Relaxed structures from a DFT study of these cases:
- bulk wurtzite ZnO; stress-free
- bulk fcc Al; stress-free
- a shorted capacitor of wurtzite ZnO (0001) between Al(111) electrodes; 8 cation planes thick, fcc Al strained to fit the film, single domain

They can include metastable forms, forms that only their symmetry keeps from distorting, and reference structures, such as a clean host or a free molecule. Many lattices were held, and may come from another functional. Learned potentials proposed many of the starting structures, and made any amorphous part.

The film's bulk crystal (ZnO), relaxed in r2SCAN+rVV10 with the lattice free:
{"group": "P6_3mc", "cell": {"a": 3.227, "c": 5.199}, "sites": [["O", "2b", "1/3", "2/3", 0.8823], ["Zn", "2b", "1/3", "2/3", 0.5027]]}

A periodic stack of film and electrode (20 Al, 24 O and 24 Zn atoms), relaxed in r2SCAN+rVV10 with its third lattice vector free:
68
Lattice="0 5.5898 0 -4.8409 2.7949 0 1.1589 2.676 34.9965" pbc="T T T"
Zn -1.93 2.84 0.076
Zn -3.39 5.677 0.135
O -0.157 5.775 1.91
O -1.802 2.926 2.033
O -3.389 5.755 2.063
Zn -0.192 3.926 2.581
Zn -3.413 3.87 2.66
Zn -1.742 6.658 2.66
O -3.393 3.878 4.617
O -0.167 3.891 4.565
O -1.766 6.671 4.62
Zn -1.765 2.953 5.23
Zn -3.401 5.754 5.22
Zn -0.159 5.733 5.253
O -1.766 2.951 7.203
O -3.385 5.746 7.196
O -0.154 5.741 7.215
Zn -3.38 3.885 7.831
Zn -0.153 3.88 7.84
Zn -1.771 6.677 7.829
O -3.38 3.863 9.805
O -0.147 3.87 9.81
O -1.757 6.658 9.802
Zn -1.762 2.933 10.42
Zn -3.373 5.728 10.421
Zn -0.149 5.729 10.451
O -1.762 2.932 12.392
O -3.374 5.726 12.392
O -0.153 5.721 12.433
Zn -0.147 3.838 13.032
Zn -3.364 3.87 13.026
Zn -1.779 6.671 13.029
O -0.132 3.827 15.016
O -3.377 3.867 15
O -1.773 6.676 15.009
Zn -0.159 5.714 15.483
Zn -1.772 2.929 15.803
Zn -3.35 5.721 15.778
Zn -0.178 3.263 17.888
Zn -2.499 4.431 17.858
Zn -2.722 7.336 18.005
Al -1.118 4.576 20.046
Al -3.455 8.822 20.005
O -0.3 6.065 20.569
O -0.286 3.245 20.947
O -2.715 4.626 20.9
Al -1.138 7.359 21.532
Al -3.452 6.114 21.645
Al 0.485 2.156 24.046
Al -1.909 6.356 23.95
Al 0.498 4.936 24.069
Al -1.931 3.56 24.156
Al -1.085 4.935 26.448
Al -3.496 6.31 26.356
Al -1.085 7.689 26.398
Al -3.506 9.097 26.46
Al -0.266 3.46 28.685
Al -2.694 4.856 28.749
Al -2.675 7.674 28.769
Al -0.27 6.266 28.875
Al 0.668 4.933 31.179
Al -1.827 6.377 31.173
O -1.02 4.89 31.914
O -1.028 7.632 32.216
O -3.482 9.054 32.216
Al -1.794 9.138 32.814
Al 0.233 7.06 33.38
Zn -3.584 6.026 34.908
